Relaxed surfaces of ErNiGeH (P-3m1)

Miller indices refer to the conventional cell with roughly a = 4.0 Å, c = 8.0 Å. A slab's termination, or an adsorbate's site, needn't be the most stable one. Unless it was free, the lattice is the bulk crystal's, which may come from another functional.

A (01-12) slab (8 Er, 8 Ge, 8 H and 8 Ni atoms), relaxed in RPBE:
32
Lattice="4.0569 0 0 0 10.8589 0 0 0 24.5568" pbc="T T F"
H 0 9.299 7.394
H 0 7.337 7.463
Ni 0 10.794 7.9
Ge 2.028 5.202 8.012
Er 2.028 8.497 8.32
Ge 2.028 0.891 8.504
Er 0 3.078 8.496
Ni 0 6.217 8.528
H 2.028 9.822 10.179
Ni 2.028 2.297 10.507
Ge 0 7.573 10.509
Er 0 0.047 10.94
Er 2.028 5.444 11.066
Ni 2.028 8.626 11.199
Ge 0 3.212 11.39
H 2.028 1.074 11.554
H 0 1.199 13.003
Ge 2.028 9.92 13.167
Ni 0 4.506 13.357
Er 0 7.688 13.491
Er 2.028 2.226 13.617
Ge 2.028 5.559 14.048
Ni 0 10.836 14.05
H 0 3.311 14.378
Ni 2.028 6.916 16.029
Ge 0 1.382 16.053
Er 2.028 10.054 16.061
Er 0 4.636 16.237
Ge 0 7.93 16.545
Ni 2.028 2.339 16.656
H 2.028 5.796 17.094
H 2.028 3.833 17.163

A (01-12) slab with H added as an adsorbate (16 Er, 16 Ge, 17 H and 16 Ni atoms), relaxed in RPBE with the first 32 atoms held:
65
Lattice="8.1137 0 0 0 10.8589 0 0 0 24.5568" pbc="T T F"
H 0 9.299 6.144
H 4.057 9.299 6.144
H 0 7.337 6.213
H 4.057 7.337 6.213
Ni 0 10.794 6.65
Ni 4.057 10.794 6.65
Ge 2.028 5.202 6.762
Ge 6.085 5.202 6.762
Er 2.028 8.497 7.07
Er 6.085 8.497 7.07
Er 0 3.078 7.246
Er 4.057 3.078 7.246
Ge 2.028 0.891 7.254
Ge 6.085 0.891 7.254
Ni 0 6.217 7.278
Ni 4.057 6.217 7.278
H 2.028 9.822 8.929
H 6.085 9.822 8.929
Ni 2.028 2.297 9.257
Ni 6.085 2.297 9.257
Ge 0 7.573 9.259
Ge 4.057 7.573 9.259
Er 0 0.047 9.69
Er 4.057 0.047 9.69
Er 2.028 5.444 9.816
Er 6.085 5.444 9.816
Ni 2.028 8.626 9.949
Ni 6.085 8.626 9.949
Ge 0 3.212 10.14
Ge 4.057 3.212 10.14
H 2.028 1.074 10.304
H 6.085 1.074 10.304
H 0.012 1.201 11.755
H 4.045 1.201 11.755
Ge 2.028 9.921 11.922
Ge 6.085 9.931 11.917
Ni 0.009 4.519 12.095
Ni 4.048 4.519 12.095
Er 4.058 7.697 12.238
Er 8.113 7.697 12.238
Er 6.085 2.256 12.303
Er 2.028 2.258 12.356
Ge 2.028 5.563 12.801
Ge 6.085 5.57 12.776
Ni 0.01 10.853 12.823
Ni 4.047 10.853 12.823
H 4.068 3.307 13.126
H 8.103 3.307 13.126
Ge 4.149 1.422 14.746
Ge 8.021 1.422 14.746
H 2.028 3.511 14.838
Ni 6.085 6.937 14.759
Er 2.028 10.044 14.85
Er 6.085 10.013 14.805
Er 4.116 4.665 14.936
Er 8.054 4.665 14.936
Ni 2.028 6.837 14.863
Ge 0.011 7.899 15.301
Ge 4.046 7.899 15.301
Ni 2.028 2.084 15.493
Ni 6.085 2.394 15.48
H 2.028 5.602 15.838
H 6.085 5.833 15.84
H 6.085 3.893 15.965
H 2.028 0.824 16.376

A (01-12) slab with H added as an adsorbate (16 Er, 16 Ge, 17 H and 16 Ni atoms), relaxed in RPBE with the first 32 atoms held:
65
Lattice="8.1137 0 0 0 10.8589 0 0 0 24.5568" pbc="T T F"
H 0 9.299 6.144
H 4.057 9.299 6.144
H 0 7.337 6.213
H 4.057 7.337 6.213
Ni 0 10.794 6.65
Ni 4.057 10.794 6.65
Ge 2.028 5.202 6.762
Ge 6.085 5.202 6.762
Er 2.028 8.497 7.07
Er 6.085 8.497 7.07
Er 0 3.078 7.246
Er 4.057 3.078 7.246
Ge 2.028 0.891 7.254
Ge 6.085 0.891 7.254
Ni 0 6.217 7.278
Ni 4.057 6.217 7.278
H 2.028 9.822 8.929
H 6.085 9.822 8.929
Ni 2.028 2.297 9.257
Ni 6.085 2.297 9.257
Ge 0 7.573 9.259
Ge 4.057 7.573 9.259
Er 0 0.047 9.69
Er 4.057 0.047 9.69
Er 2.028 5.444 9.816
Er 6.085 5.444 9.816
Ni 2.028 8.626 9.949
Ni 6.085 8.626 9.949
Ge 0 3.212 10.14
Ge 4.057 3.212 10.14
H 2.028 1.074 10.304
H 6.085 1.074 10.304
H 4.057 1.216 11.743
H 0 1.194 11.759
Ge 2.031 9.918 11.918
Ge 6.083 9.918 11.918
Ni 0 4.503 12.112
Ni 4.057 4.514 12.108
Er 0 7.679 12.231
Er 4.057 7.685 12.236
Er 2.025 2.225 12.365
Er 6.088 2.225 12.365
Ge 2.025 5.562 12.795
Ge 6.089 5.562 12.795
Ni 0 10.824 12.793
Ni 4.057 10.849 12.779
H 0 3.298 13.123
H 4.057 3.297 13.111
Ge 0 1.328 14.805
Ge 4.057 1.4 14.775
Ni 1.995 6.918 14.778
Ni 6.119 6.918 14.778
Er 2.086 10.036 14.821
Er 6.028 10.036 14.821
Er 0 4.616 14.972
Er 4.057 4.564 14.982
Ge 4.057 7.778 15.286
Ge 0 7.967 15.288
Ni 2.014 2.316 15.407
Ni 6.1 2.316 15.407
H 1.949 5.744 15.785
H 6.164 5.744 15.785
H 2.026 3.807 15.918
H 6.087 3.807 15.918
H 4.057 9.449 15.864

A (01-12) slab with CH3 added as an adsorbate (1 C, 16 Er, 16 Ge, 19 H and 16 Ni atoms), relaxed in RPBE with the first 32 atoms held:
68
Lattice="8.1137 0 0 0 10.8589 0 0 0 24.5568" pbc="T T F"
H 0 9.299 6.144
H 4.057 9.299 6.144
H 0 7.337 6.213
H 4.057 7.337 6.213
Ni 0 10.794 6.65
Ni 4.057 10.794 6.65
Ge 2.028 5.202 6.762
Ge 6.085 5.202 6.762
Er 2.028 8.497 7.07
Er 6.085 8.497 7.07
Er 0 3.078 7.246
Er 4.057 3.078 7.246
Ge 2.028 0.891 7.254
Ge 6.085 0.891 7.254
Ni 0 6.217 7.278
Ni 4.057 6.217 7.278
H 2.028 9.822 8.929
H 6.085 9.822 8.929
Ni 2.028 2.297 9.257
Ni 6.085 2.297 9.257
Ge 0 7.573 9.259
Ge 4.057 7.573 9.259
Er 0 0.047 9.69
Er 4.057 0.047 9.69
Er 2.028 5.444 9.816
Er 6.085 5.444 9.816
Ni 2.028 8.626 9.949
Ni 6.085 8.626 9.949
Ge 0 3.212 10.14
Ge 4.057 3.212 10.14
H 2.028 1.074 10.304
H 6.085 1.074 10.304
H 0.018 1.196 11.748
H 4.039 1.196 11.748
Ge 2.028 9.913 11.937
Ge 6.085 9.931 11.917
Ni 0.008 4.52 12.091
Ni 4.049 4.52 12.09
Er 4.06 7.692 12.236
Er 8.111 7.692 12.236
Er 6.085 2.252 12.293
Er 2.028 2.256 12.367
Ge 2.028 5.556 12.801
Ge 6.085 5.569 12.772
Ni 0.014 10.852 12.82
Ni 4.043 10.852 12.82
H 4.065 3.301 13.117
H 8.105 3.301 13.117
Ge 4.158 1.443 14.718
Ge 8.012 1.443 14.718
H 2.028 3.382 14.778
Ni 6.085 6.937 14.755
Er 6.085 10.012 14.796
Er 4.128 4.658 14.926
Er 8.042 4.658 14.926
Ni 2.028 6.812 14.866
Er 2.028 10.065 14.914
Ge 0.014 7.896 15.298
Ge 4.043 7.896 15.298
Ni 6.085 2.402 15.481
Ni 2.028 2.021 15.578
H 2.028 5.556 15.824
H 6.085 5.83 15.833
H 6.085 3.886 16.005
C 2.028 0.646 17.049
H 1.127 0.021 17.223
H 2.928 0.022 17.224
H 2.026 1.387 17.867

A (01-12) slab with CH3 added as an adsorbate (1 C, 16 Er, 16 Ge, 19 H and 16 Ni atoms), relaxed in RPBE with the first 32 atoms held:
68
Lattice="8.1137 0 0 0 10.8589 0 0 0 24.5568" pbc="T T F"
H 0 9.299 6.144
H 4.057 9.299 6.144
H 0 7.337 6.213
H 4.057 7.337 6.213
Ni 0 10.794 6.65
Ni 4.057 10.794 6.65
Ge 2.028 5.202 6.762
Ge 6.085 5.202 6.762
Er 2.028 8.497 7.07
Er 6.085 8.497 7.07
Er 0 3.078 7.246
Er 4.057 3.078 7.246
Ge 2.028 0.891 7.254
Ge 6.085 0.891 7.254
Ni 0 6.217 7.278
Ni 4.057 6.217 7.278
H 2.028 9.822 8.929
H 6.085 9.822 8.929
Ni 2.028 2.297 9.257
Ni 6.085 2.297 9.257
Ge 0 7.573 9.259
Ge 4.057 7.573 9.259
Er 0 0.047 9.69
Er 4.057 0.047 9.69
Er 2.028 5.444 9.816
Er 6.085 5.444 9.816
Ni 2.028 8.626 9.949
Ni 6.085 8.626 9.949
Ge 0 3.212 10.14
Ge 4.057 3.212 10.14
H 2.028 1.074 10.304
H 6.085 1.074 10.304
H 0 1.24 11.724
H 4.057 1.211 11.734
Ge 2.026 9.92 11.911
Ge 6.087 9.92 11.911
Ni 0 4.52 12.106
Ni 4.057 4.514 12.102
Er 4.057 7.698 12.23
Er 2.03 2.225 12.356
Er 6.083 2.225 12.356
Er 0 7.732 12.401
Ni 0 0.006 12.768
Ge 2.032 5.563 12.781
Ge 6.081 5.562 12.781
Ni 4.057 10.85 12.793
H 0 3.314 13.113
H 4.057 3.323 13.126
Ni 2.031 6.899 14.746
Ni 6.082 6.899 14.745
Ge 4.057 1.348 14.806
Ge 0 1.354 14.8
Er 2.016 10.015 14.777
Er 6.097 10.015 14.776
Er 0 4.597 14.971
Er 4.057 4.644 14.988
Ge 4.057 7.886 15.291
Ni 2.032 2.318 15.399
Ni 6.082 2.318 15.4
Ge 0 7.834 15.655
H 2.025 3.816 15.894
H 6.088 3.816 15.894
H 1.987 5.831 15.863
H 6.125 5.83 15.861
C -0.001 7.654 17.693
H 8.101 6.592 17.976
H 0.903 8.117 18.108
H 7.22 8.137 18.109

A (01-12) slab with CH3 added as an adsorbate (1 C, 16 Er, 16 Ge, 19 H and 16 Ni atoms), relaxed in RPBE with the first 32 atoms held:
68
Lattice="8.1137 0 0 0 10.8589 0 0 0 24.5568" pbc="T T F"
H 0 9.299 6.144
H 4.057 9.299 6.144
H 0 7.337 6.213
H 4.057 7.337 6.213
Ni 0 10.794 6.65
Ni 4.057 10.794 6.65
Ge 2.028 5.202 6.762
Ge 6.085 5.202 6.762
Er 2.028 8.497 7.07
Er 6.085 8.497 7.07
Er 0 3.078 7.246
Er 4.057 3.078 7.246
Ge 2.028 0.891 7.254
Ge 6.085 0.891 7.254
Ni 0 6.217 7.278
Ni 4.057 6.217 7.278
H 2.028 9.822 8.929
H 6.085 9.822 8.929
Ni 2.028 2.297 9.257
Ni 6.085 2.297 9.257
Ge 0 7.573 9.259
Ge 4.057 7.573 9.259
Er 0 0.047 9.69
Er 4.057 0.047 9.69
Er 2.028 5.444 9.816
Er 6.085 5.444 9.816
Ni 2.028 8.626 9.949
Ni 6.085 8.626 9.949
Ge 0 3.212 10.14
Ge 4.057 3.212 10.14
H 2.028 1.074 10.304
H 6.085 1.074 10.304
H 0.003 1.22 11.737
H 4.054 1.22 11.737
Ge 2.028 9.918 11.912
Ge 6.085 9.927 11.923
Ni 0.004 4.516 12.095
Ni 4.052 4.516 12.094
Er 4.08 7.699 12.252
Er 8.091 7.699 12.252
Er 2.027 2.221 12.366
Er 6.086 2.217 12.363
Ge 2.028 5.551 12.826
Ge 6.085 5.559 12.786
Ni 0.01 10.856 12.786
Ni 4.047 10.855 12.786
H 0.01 3.305 13.102
H 4.047 3.304 13.101
Ni 2.029 7.019 14.645
Ge 0.013 1.367 14.802
Ge 4.045 1.366 14.802
Ni 6.085 6.878 14.793
Er 2.029 10.015 14.81
Er 6.086 10.005 14.803
Er 4.126 4.591 14.962
Er 8.047 4.591 14.968
Ni 6.086 2.317 15.402
Ni 2.029 2.408 15.402
Ge 0.012 7.856 15.358
Ge 4.045 7.855 15.36
H 2.031 3.959 15.834
H 6.082 5.757 15.861
H 6.085 3.791 15.962
H 0.777 5.614 18.965
H 7.921 4.111 19.11
C 0.096 5.044 19.609
H 7.314 5.643 19.812
H 0.602 4.809 20.553

A (01-12) slab (16 Er, 16 Ge, 16 H and 16 Ni atoms), relaxed in RPBE with the first 32 atoms held:
64
Lattice="8.1137 0 0 0 10.8589 0 0 0 24.5568" pbc="T T F"
H 0 9.299 6.144
H 4.057 9.299 6.144
H 0 7.337 6.213
H 4.057 7.337 6.213
Ni 0 10.794 6.65
Ni 4.057 10.794 6.65
Ge 2.028 5.202 6.762
Ge 6.085 5.202 6.762
Er 2.028 8.497 7.07
Er 6.085 8.497 7.07
Er 0 3.078 7.246
Er 4.057 3.078 7.246
Ge 2.028 0.891 7.254
Ge 6.085 0.891 7.254
Ni 0 6.217 7.278
Ni 4.057 6.217 7.278
H 2.028 9.822 8.929
H 6.085 9.822 8.929
Ni 2.028 2.297 9.257
Ni 6.085 2.297 9.257
Ge 0 7.573 9.259
Ge 4.057 7.573 9.259
Er 0 0.047 9.69
Er 4.057 0.047 9.69
Er 2.028 5.444 9.816
Er 6.085 5.444 9.816
Ni 2.028 8.626 9.949
Ni 6.085 8.626 9.949
Ge 0 3.212 10.14
Ge 4.057 3.212 10.14
H 2.028 1.074 10.304
H 6.085 1.074 10.304
H 0 1.208 11.746
H 4.057 1.208 11.746
Ge 2.028 9.925 11.911
Ge 6.085 9.925 11.911
Ni 0.001 4.508 12.107
Ni 4.056 4.508 12.107
Er 0 7.688 12.239
Er 4.057 7.688 12.239
Er 2.028 2.228 12.361
Er 6.085 2.228 12.36
Ge 2.028 5.561 12.795
Ge 6.085 5.561 12.794
Ni 0 10.843 12.799
Ni 4.057 10.843 12.799
H 0.001 3.313 13.13
H 4.056 3.313 13.13
Ge 4.059 1.371 14.804
Ge 8.112 1.371 14.804
Ni 2.028 6.915 14.778
Ni 6.085 6.915 14.777
Er 2.028 10.044 14.804
Er 6.085 10.043 14.803
Er 4.06 4.637 14.983
Er 8.111 4.637 14.983
Ge 0 7.915 15.292
Ge 4.057 7.915 15.292
Ni 2.028 2.325 15.403
Ni 6.085 2.33 15.412
H 2.028 5.79 15.84
H 6.085 5.792 15.84
H 2.028 3.829 15.873
H 6.085 3.828 15.903

A (01-12) slab with S added as an adsorbate (16 Er, 16 Ge, 16 H, 16 Ni and 1 S atoms), relaxed in RPBE with the first 32 atoms held:
65
Lattice="8.1137 0 0 0 10.8589 0 0 0 24.5568" pbc="T T F"
H 0 9.299 6.144
H 4.057 9.299 6.144
H 0 7.337 6.213
H 4.057 7.337 6.213
Ni 0 10.794 6.65
Ni 4.057 10.794 6.65
Ge 2.028 5.202 6.762
Ge 6.085 5.202 6.762
Er 2.028 8.497 7.07
Er 6.085 8.497 7.07
Er 0 3.078 7.246
Er 4.057 3.078 7.246
Ge 2.028 0.891 7.254
Ge 6.085 0.891 7.254
Ni 0 6.217 7.278
Ni 4.057 6.217 7.278
H 2.028 9.822 8.929
H 6.085 9.822 8.929
Ni 2.028 2.297 9.257
Ni 6.085 2.297 9.257
Ge 0 7.573 9.259
Ge 4.057 7.573 9.259
Er 0 0.047 9.69
Er 4.057 0.047 9.69
Er 2.028 5.444 9.816
Er 6.085 5.444 9.816
Ni 2.028 8.626 9.949
Ni 6.085 8.626 9.949
Ge 0 3.212 10.14
Ge 4.057 3.212 10.14
H 2.028 1.074 10.304
H 6.085 1.074 10.304
H 0 1.217 11.733
H 4.057 1.178 11.762
Ge 2.019 9.907 11.946
Ge 6.095 9.907 11.946
Ni 0 4.516 12.105
Ni 4.057 4.51 12.093
Er 4.057 7.667 12.207
Er 2.043 2.223 12.35
Er 6.07 2.223 12.35
Er 0 7.688 12.262
Ni 0 0.003 12.788
Ge 2.033 5.551 12.778
Ge 6.081 5.551 12.778
Ni 4.057 10.813 12.801
H 0 3.292 13.117
H 4.057 3.308 13.106
Ge 0 1.486 14.699
Ni 2.074 6.905 14.748
Ni 6.04 6.905 14.748
Ge 4.057 1.358 14.791
Er 1.962 10.075 14.912
Er 6.152 10.075 14.912
Er 0 4.587 14.976
Er 4.057 4.618 14.97
Ge 4.057 7.97 15.242
Ni 2.04 2.365 15.37
Ni 6.074 2.365 15.37
Ge 0 7.706 15.355
H 2.164 5.815 15.835
H 5.95 5.815 15.835
H 2.039 3.845 15.907
H 6.074 3.845 15.907
S 0 9.6 16.708

A (01-12) slab with S added as an adsorbate (16 Er, 16 Ge, 16 H, 16 Ni and 1 S atoms), relaxed in RPBE with the first 32 atoms held:
65
Lattice="8.1137 0 0 0 10.8589 0 0 0 24.5568" pbc="T T F"
H 0 9.299 6.144
H 4.057 9.299 6.144
H 0 7.337 6.213
H 4.057 7.337 6.213
Ni 0 10.794 6.65
Ni 4.057 10.794 6.65
Ge 2.028 5.202 6.762
Ge 6.085 5.202 6.762
Er 2.028 8.497 7.07
Er 6.085 8.497 7.07
Er 0 3.078 7.246
Er 4.057 3.078 7.246
Ge 2.028 0.891 7.254
Ge 6.085 0.891 7.254
Ni 0 6.217 7.278
Ni 4.057 6.217 7.278
H 2.028 9.822 8.929
H 6.085 9.822 8.929
Ni 2.028 2.297 9.257
Ni 6.085 2.297 9.257
Ge 0 7.573 9.259
Ge 4.057 7.573 9.259
Er 0 0.047 9.69
Er 4.057 0.047 9.69
Er 2.028 5.444 9.816
Er 6.085 5.444 9.816
Ni 2.028 8.626 9.949
Ni 6.085 8.626 9.949
Ge 0 3.212 10.14
Ge 4.057 3.212 10.14
H 2.028 1.074 10.304
H 6.085 1.074 10.304
H 0 1.227 11.761
H 4.057 1.207 11.758
Ge 2.018 9.914 11.947
Ge 6.095 9.914 11.947
Ni 0 4.499 12.092
Ni 4.057 4.536 12.086
Er 0 7.702 12.227
Er 4.057 7.682 12.236
Er 2.056 2.23 12.362
Er 6.057 2.23 12.362
Ge 2.016 5.561 12.791
Ge 6.098 5.561 12.791
Ni 4.057 10.81 12.75
Ni 0 10.857 12.775
H 0 3.328 13.104
H 4.057 3.333 13.101
Ge 4.057 1.319 14.735
Ge 0 1.482 14.709
Ni 2.073 6.894 14.773
Ni 6.041 6.894 14.773
Er 1.953 10.053 14.94
Er 6.16 10.053 14.94
Er 0 4.632 14.977
Er 4.057 4.635 14.974
Ge 0 7.74 15.219
Ni 2.082 2.409 15.311
Ni 6.032 2.409 15.311
Ge 4.057 7.979 15.286
H 2.11 5.809 15.863
H 6.004 5.809 15.863
H 1.999 3.824 15.983
H 6.115 3.824 15.983
S 0 10.838 16.607

A (01-12) slab with S added as an adsorbate (16 Er, 16 Ge, 16 H, 16 Ni and 1 S atoms), relaxed in RPBE with the first 32 atoms held:
65
Lattice="8.1137 0 0 0 10.8589 0 0 0 24.5568" pbc="T T F"
H 0 9.299 6.144
H 4.057 9.299 6.144
H 0 7.337 6.213
H 4.057 7.337 6.213
Ni 0 10.794 6.65
Ni 4.057 10.794 6.65
Ge 2.028 5.202 6.762
Ge 6.085 5.202 6.762
Er 2.028 8.497 7.07
Er 6.085 8.497 7.07
Er 0 3.078 7.246
Er 4.057 3.078 7.246
Ge 2.028 0.891 7.254
Ge 6.085 0.891 7.254
Ni 0 6.217 7.278
Ni 4.057 6.217 7.278
H 2.028 9.822 8.929
H 6.085 9.822 8.929
Ni 2.028 2.297 9.257
Ni 6.085 2.297 9.257
Ge 0 7.573 9.259
Ge 4.057 7.573 9.259
Er 0 0.047 9.69
Er 4.057 0.047 9.69
Er 2.028 5.444 9.816
Er 6.085 5.444 9.816
Ni 2.028 8.626 9.949
Ni 6.085 8.626 9.949
Ge 0 3.212 10.14
Ge 4.057 3.212 10.14
H 2.028 1.074 10.304
H 6.085 1.074 10.304
H 4.044 1.201 11.749
H 0.006 1.188 11.777
Ge 2.037 9.917 11.932
Ge 6.1 9.934 11.933
Ni 0.009 4.524 12.08
Ni 4.054 4.526 12.082
Er 0 7.701 12.232
Er 4.069 7.698 12.241
Er 6.07 2.251 12.336
Er 2.049 2.256 12.377
Ge 2.034 5.57 12.784
Ge 6.093 5.569 12.77
Ni 0.032 10.843 12.841
Ni 4.057 10.852 12.815
H 0.019 3.332 13.097
H 4.097 3.318 13.105
H 2.113 3.493 14.629
Ge 8.026 1.455 14.721
Ge 4.117 1.367 14.764
Ni 6.076 6.913 14.755
Er 6.115 9.999 14.835
Er 4.123 4.652 14.931
Er 8.058 4.683 14.925
Ni 2.049 6.793 14.861
Er 1.999 9.978 14.915
Ge 0.013 7.827 15.273
Ge 4.056 7.886 15.307
Ni 6.041 2.417 15.402
Ni 2.034 2.221 15.496
H 2.047 5.548 15.832
H 6.072 5.831 15.853
H 6.092 3.886 15.967
S 1.012 0.713 16.764
